Relaxed structures from a DFT study of these cases:
- atomic C on the Mo(110) surface; 1.8 C atoms/nm²
- subsurface interstitial C under the Mo(110) surface; 1.8 C atoms/nm²
- inward diffusion of C at the Mo(110) surface; 1.8 C atoms/nm²
- outward diffusion of C at the Mo(110) surface; 1.8 C atoms/nm²
- the transition state for diffusion of C into the Mo(110) surface; 1.8 C atoms/nm²

They can include metastable forms, forms that only their symmetry keeps from distorting, and reference structures, such as a clean host or a free molecule. Many lattices were held, and may come from another functional. Learned potentials proposed many of the starting structures, and made any amorphous part.

A slab (1 C and 48 Mo atoms), relaxed in rev-vdW-DF2 with the first 16 atoms held:
49
Lattice="7.7127 0 0 -2.5709 7.2716 0 0 0 24.6" pbc="T T F"
Mo 0 0 5.5
Mo 2.571 0.909 5.5
Mo 5.142 1.818 5.5
Mo 0 2.727 5.5
Mo 2.571 3.636 5.5
Mo 5.142 4.545 5.5
Mo 0 5.454 5.5
Mo 2.571 6.363 5.5
Mo 3.856 0 7.727
Mo 6.427 0.909 7.727
Mo 1.286 1.818 7.727
Mo 3.856 2.727 7.727
Mo -1.286 3.636 7.727
Mo 1.286 4.545 7.727
Mo 3.856 5.454 7.727
Mo -1.286 6.363 7.727
Mo 0.005 0.007 9.963
Mo 2.568 0.905 9.958
Mo 5.146 1.813 9.959
Mo -0.003 2.723 9.958
Mo 2.571 3.636 9.957
Mo 5.144 4.546 9.951
Mo -0.006 5.456 9.959
Mo 2.571 6.365 9.951
Mo 6.428 0.907 12.203
Mo 1.282 1.813 12.198
Mo 3.865 2.714 12.163
Mo 6.426 3.626 12.198
Mo 1.27 4.548 12.163
Mo 3.874 5.478 12.159
Mo -1.288 6.363 12.203
Mo 1.276 7.268 12.198
Mo 2.643 3.738 14.266
Mo 5.116 1.802 14.437
Mo 5.164 4.515 14.431
Mo -0.006 5.424 14.437
Mo 2.536 6.374 14.431
Mo 2.529 0.905 14.51
Mo 0.01 2.686 14.509
Mo 5.12 7.241 14.454
C 1.832 2.591 15.758
Mo 3.822 2.668 16.535
Mo 1.241 4.493 16.535
Mo 6.331 0.855 16.589
Mo 3.831 5.418 16.572
Mo -1.305 6.254 16.589
Mo 6.402 3.559 16.655
Mo 1.221 7.223 16.655
Mo 1.029 1.455 17.125

A slab (1 C and 48 Mo atoms), relaxed in rev-vdW-DF2 with the first 16 atoms held:
49
Lattice="7.7127 0 0 -2.5709 7.2716 0 0 0 24.6" pbc="T T F"
Mo 0 0 5.5
Mo 2.571 0.909 5.5
Mo 5.142 1.818 5.5
Mo 0 2.727 5.5
Mo 2.571 3.636 5.5
Mo 5.142 4.545 5.5
Mo 0 5.454 5.5
Mo 2.571 6.363 5.5
Mo 3.856 0 7.727
Mo 6.427 0.909 7.727
Mo 1.286 1.818 7.727
Mo 3.856 2.727 7.727
Mo -1.286 3.636 7.727
Mo 1.286 4.545 7.727
Mo 3.856 5.454 7.727
Mo -1.286 6.363 7.727
Mo 7.691 0.009 9.93
Mo 2.596 0.944 9.926
Mo 0.016 5.436 9.93
Mo 5.135 1.819 9.984
Mo -0.008 2.722 9.966
Mo 2.574 3.629 9.985
Mo 5.139 4.541 9.969
Mo 2.569 6.353 9.966
Mo -1.175 6.519 11.992
Mo 6.411 0.876 12.209
Mo 1.244 1.834 12.21
Mo 3.817 2.671 12.242
Mo 1.26 4.518 12.208
Mo 1.315 7.238 12.209
Mo 6.368 3.624 12.253
Mo 3.865 5.394 12.254
C 5.716 5.357 13.358
Mo 2.511 0.826 14.479
Mo 5.09 1.656 14.516
Mo -0.09 2.613 14.52
Mo 2.436 3.533 14.517
Mo -0.126 5.363 14.461
Mo 2.491 6.24 14.519
Mo 5.099 7.122 14.463
Mo 4.935 4.254 14.801
Mo 6.331 0.783 16.649
Mo 1.202 1.678 16.636
Mo 1.201 4.41 16.649
Mo -1.36 6.256 16.638
Mo 1.182 7.146 16.634
Mo 3.699 2.502 16.74
Mo 6.372 3.458 16.72
Mo 3.706 5.343 16.72

A slab (1 C and 48 Mo atoms), relaxed in rev-vdW-DF2 with the first 16 atoms held:
49
Lattice="7.7127 0 0 -2.5709 7.2716 0 0 0 24.6" pbc="T T F"
Mo 0 0 5.5
Mo 2.571 0.909 5.5
Mo 5.142 1.818 5.5
Mo 0 2.727 5.5
Mo 2.571 3.636 5.5
Mo 5.142 4.545 5.5
Mo 0 5.454 5.5
Mo 2.571 6.363 5.5
Mo 3.856 0 7.727
Mo 6.427 0.909 7.727
Mo 1.286 1.818 7.727
Mo 3.856 2.727 7.727
Mo -1.286 3.636 7.727
Mo 1.286 4.545 7.727
Mo 3.856 5.454 7.727
Mo -1.286 6.363 7.727
Mo 0.031 2.705 9.924
Mo 2.54 6.384 9.924
Mo 7.707 0.004 9.964
Mo 2.571 0.909 9.975
Mo 5.148 1.813 9.964
Mo 2.565 3.64 9.964
Mo 5.142 4.544 10.021
Mo 0.007 5.449 9.964
Mo 3.79 0.047 12.216
Mo 6.427 0.909 12.215
Mo 1.351 1.771 12.216
Mo 3.89 2.775 12.219
Mo -0.988 3.425 12.204
Mo 1.285 4.545 12.215
C 5.142 4.545 12.214
Mo 3.559 5.664 12.204
Mo -1.319 6.315 12.219
Mo 5.142 4.545 14.42
Mo 7.704 0.001 14.481
Mo 2.57 0.91 14.471
Mo 5.15 1.817 14.481
Mo 0.031 2.705 14.52
Mo 2.567 3.644 14.481
Mo 0.003 5.446 14.481
Mo 2.539 6.385 14.52
Mo 3.845 0.009 16.612
Mo 6.425 0.91 16.616
Mo 1.295 1.813 16.612
Mo 3.873 2.755 16.583
Mo -1.286 3.636 16.619
Mo 1.284 4.547 16.616
Mo 3.852 5.456 16.618
Mo -1.306 6.338 16.582

A slab (1 C and 48 Mo atoms), relaxed in rev-vdW-DF2 with the first 16 atoms held:
49
Lattice="7.7127 0 0 -2.5709 7.2716 0 0 0 24.6" pbc="T T F"
Mo 0 0 5.5
Mo 2.571 0.909 5.5
Mo 5.142 1.818 5.5
Mo 0 2.727 5.5
Mo 2.571 3.636 5.5
Mo 5.142 4.545 5.5
Mo 0 5.454 5.5
Mo 2.571 6.363 5.5
Mo 3.856 0 7.727
Mo 6.427 0.909 7.727
Mo 1.286 1.818 7.727
Mo 3.856 2.727 7.727
Mo -1.286 3.636 7.727
Mo 1.286 4.545 7.727
Mo 3.856 5.454 7.727
Mo -1.286 6.363 7.727
Mo -0.001 0.001 9.955
Mo 2.572 0.91 9.962
Mo 5.142 1.818 9.953
Mo -0.001 2.725 9.962
Mo 2.572 3.635 9.955
Mo 5.141 4.543 9.962
Mo 0 5.454 9.953
Mo 2.571 6.364 9.962
Mo 3.856 0 12.188
Mo 6.428 0.908 12.193
Mo 1.286 1.818 12.174
Mo 3.856 2.727 12.192
Mo -1.285 3.636 12.189
Mo 1.289 4.543 12.184
Mo 3.857 5.454 12.174
Mo -1.288 6.365 12.184
Mo 7.675 0.026 14.382
Mo 2.564 0.898 14.442
Mo 0.008 2.737 14.443
Mo 2.609 3.609 14.381
Mo 5.149 4.555 14.443
Mo 0 5.454 14.398
Mo 2.564 6.352 14.442
Mo 5.142 1.818 14.453
Mo 6.414 0.918 16.562
Mo 1.286 1.819 16.557
Mo 3.869 2.717 16.562
Mo -1.25 3.685 16.644
Mo 1.34 4.508 16.575
Mo 3.857 5.454 16.557
Mo -1.338 6.401 16.575
Mo 1.252 7.225 16.642
C -0.007 5.444 17.683

A slab (1 C and 48 Mo atoms), relaxed in rev-vdW-DF2 with the first 16 atoms held:
49
Lattice="7.7127 0 0 -2.5709 7.2716 0 0 0 24.6" pbc="T T F"
Mo 0 0 5.5
Mo 2.571 0.909 5.5
Mo 5.142 1.818 5.5
Mo 0 2.727 5.5
Mo 2.571 3.636 5.5
Mo 5.142 4.545 5.5
Mo 0 5.454 5.5
Mo 2.571 6.363 5.5
Mo 3.856 0 7.727
Mo 6.427 0.909 7.727
Mo 1.286 1.818 7.727
Mo 3.856 2.727 7.727
Mo -1.286 3.636 7.727
Mo 1.286 4.545 7.727
Mo 3.856 5.454 7.727
Mo -1.286 6.363 7.727
Mo 0 0 9.947
Mo 2.577 0.905 9.95
Mo 2.571 3.636 9.948
Mo 2.565 6.367 9.95
Mo 5.147 1.825 9.974
Mo -0.001 2.727 9.958
Mo 5.142 4.544 9.958
Mo -0.005 5.447 9.974
Mo 1.322 1.792 12.143
Mo 3.82 5.48 12.143
Mo 3.857 0 12.203
Mo 6.435 0.906 12.184
Mo 3.851 2.733 12.184
Mo 1.291 4.537 12.184
Mo -1.294 6.365 12.184
Mo -1.285 3.637 12.253
Mo 2.638 0.863 14.447
Mo 0.309 2.505 14.44
C -1.284 3.639 14.429
Mo 4.829 4.762 14.439
Mo 2.505 6.411 14.447
Mo 5.173 1.862 14.458
Mo 2.57 3.636 14.457
Mo -0.029 5.413 14.456
Mo -2.57 7.271 14.457
Mo -1.284 3.637 16.519
Mo 3.858 0.003 16.624
Mo 6.419 0.89 16.583
Mo 3.841 2.713 16.583
Mo 1.302 4.559 16.581
Mo -1.277 6.383 16.581
Mo 1.33 1.787 16.697
Mo 3.813 5.486 16.697
